Relaxed surfaces of HfSc5N5 (Cm)

Miller indices refer to the conventional cell with roughly a = 5.5 Å, b = 9.6 Å, c = 5.5 Å, beta = 109.5°. A slab's termination, or an adsorbate's site, needn't be the most stable one. Unless it was free, the lattice is the bulk crystal's, which may come from another functional.

A (021) slab (3 Hf, 15 N and 15 Sc atoms), relaxed in RPBE with the first 11 atoms held:
33
Lattice="5.5996 0 0 0.9041 7.1516 0 0 0 25.0039" pbc="T T F"
Sc 1.832 1.142 11.063
N 1.834 6.292 11.315
Hf 0.836 4.292 11.647
N 5.603 2.212 11.895
Sc 4.632 0.17 12.121
N 4.677 5.203 12.485
Sc 3.764 3.119 12.856
N 2.804 1.088 13.117
Sc 2.878 6.133 13.341
N 1.834 4.128 13.668
Sc 0.964 2.122 13.941
Sc 4.413 4.421 7.614
N 3.581 2.494 7.9
Hf 2.813 0.53 8.188
N 2.819 5.456 8.367
Sc 1.843 3.427 8.683
N 1.056 1.303 8.966
Sc 1.03 6.393 9.222
N 5.568 4.346 9.453
Sc 4.826 2.249 9.756
N 3.733 0.285 10.054
Sc 3.754 5.401 10.423
Sc 5.538 5.002 14.583
N 4.637 2.998 14.925
Hf 3.605 1.04 15.242
N 3.747 6.095 15.576
Sc 2.68 4.043 15.732
N 1.816 1.94 16.001
Sc 1.877 7.002 16.322
N 0.899 4.988 16.616
Sc 5.651 2.755 16.831
N 4.805 0.754 17.049
Sc 4.922 6.013 17.398

A (021) slab with CO added as an adsorbate (1 C, 3 Hf, 15 N, 1 O and 15 Sc atoms), relaxed in RPBE with the first 22 atoms held:
35
Lattice="5.5996 0 0 0.9041 7.1516 0 0 0 25.0039" pbc="T T F"
Sc 4.922 6.013 6.356
N 4.805 0.754 6.705
Sc 5.651 2.755 6.922
N 0.899 4.988 7.137
Sc 1.877 7.002 7.432
N 1.816 1.94 7.753
Sc 2.68 4.043 8.022
N 3.747 6.095 8.178
Hf 3.605 1.04 8.512
N 4.637 2.998 8.829
Sc 5.538 5.002 9.171
Sc 0.964 2.122 9.813
N 1.834 4.128 10.085
Sc 2.878 6.133 10.413
N 2.804 1.088 10.637
Sc 3.764 3.119 10.898
N 4.677 5.203 11.269
Sc 4.632 0.17 11.633
N 5.603 2.212 11.859
Hf 0.836 4.292 12.107
N 1.834 6.292 12.439
Sc 1.832 1.142 12.691
Sc 3.734 5.425 13.365
N 3.732 0.285 13.644
Sc 4.833 2.249 14.055
N 5.583 4.324 14.201
N 1.079 1.369 14.743
Sc 0.923 6.379 14.659
Sc 1.85 3.412 15.095
N 2.81 5.386 15.271
Hf 2.859 0.506 15.653
N 3.587 2.494 15.835
Sc 4.387 4.493 16.194
C 5.516 6.409 16.529
O 4.51 6.476 17.402

A (021) slab with CO added as an adsorbate (1 C, 3 Hf, 15 N, 1 O and 15 Sc atoms), relaxed in RPBE with the first 22 atoms held:
35
Lattice="5.5996 0 0 0.9041 7.1516 0 0 0 25.0039" pbc="T T F"
Sc 4.922 6.013 6.356
N 4.805 0.754 6.705
Sc 5.651 2.755 6.922
N 0.899 4.988 7.137
Sc 1.877 7.002 7.432
N 1.816 1.94 7.753
Sc 2.68 4.043 8.022
N 3.747 6.095 8.178
Hf 3.605 1.04 8.512
N 4.637 2.998 8.829
Sc 5.538 5.002 9.171
Sc 0.964 2.122 9.813
N 1.834 4.128 10.085
Sc 2.878 6.133 10.413
N 2.804 1.088 10.637
Sc 3.764 3.119 10.898
N 4.677 5.203 11.269
Sc 4.632 0.17 11.633
N 5.603 2.212 11.859
Hf 0.836 4.292 12.107
N 1.834 6.292 12.439
Sc 1.832 1.142 12.691
Sc 3.752 5.397 13.35
N 3.742 0.259 13.646
Sc 4.835 2.237 14.038
N 5.579 4.348 14.235
Sc 1.004 6.409 14.592
N 1.032 1.339 14.75
Sc 1.85 3.37 15.1
N 2.781 5.462 15.297
Hf 2.881 0.425 15.603
N 3.592 2.513 15.795
Sc 4.408 4.443 16.152
C 5.251 6.489 16.763
O 5.845 5.533 17.377

A (021) slab with CO added as an adsorbate (1 C, 3 Hf, 15 N, 1 O and 15 Sc atoms), relaxed in RPBE with the first 22 atoms held:
35
Lattice="5.5996 0 0 0.9041 7.1516 0 0 0 25.0039" pbc="T T F"
Sc 4.413 4.421 6.364
N 3.581 2.494 6.65
Hf 2.813 0.53 6.938
N 2.819 5.456 7.117
Sc 1.843 3.427 7.433
N 1.056 1.303 7.716
Sc 1.03 6.393 7.972
N 5.568 4.346 8.203
Sc 4.826 2.249 8.506
N 3.733 0.285 8.804
Sc 3.754 5.401 9.173
Sc 1.832 1.142 9.813
N 1.834 6.292 10.065
Hf 0.836 4.292 10.397
N 5.603 2.212 10.645
Sc 4.632 0.17 10.871
N 4.677 5.203 11.235
Sc 3.764 3.119 11.606
N 2.804 1.088 11.867
Sc 2.878 6.133 12.091
N 1.834 4.128 12.418
Sc 0.964 2.122 12.691
Sc 5.564 4.984 13.365
N 4.644 2.987 13.61
Hf 3.594 1.032 14.049
N 3.746 6.115 14.223
Sc 2.778 4.062 14.631
N 1.795 1.87 14.715
Sc 1.852 7.009 15.09
N 0.905 5.036 15.267
Sc 5.586 2.792 15.685
N 4.8 0.746 15.796
Sc 4.92 5.935 16.182
C 3.777 4.005 16.536
O 4.722 3.971 17.423
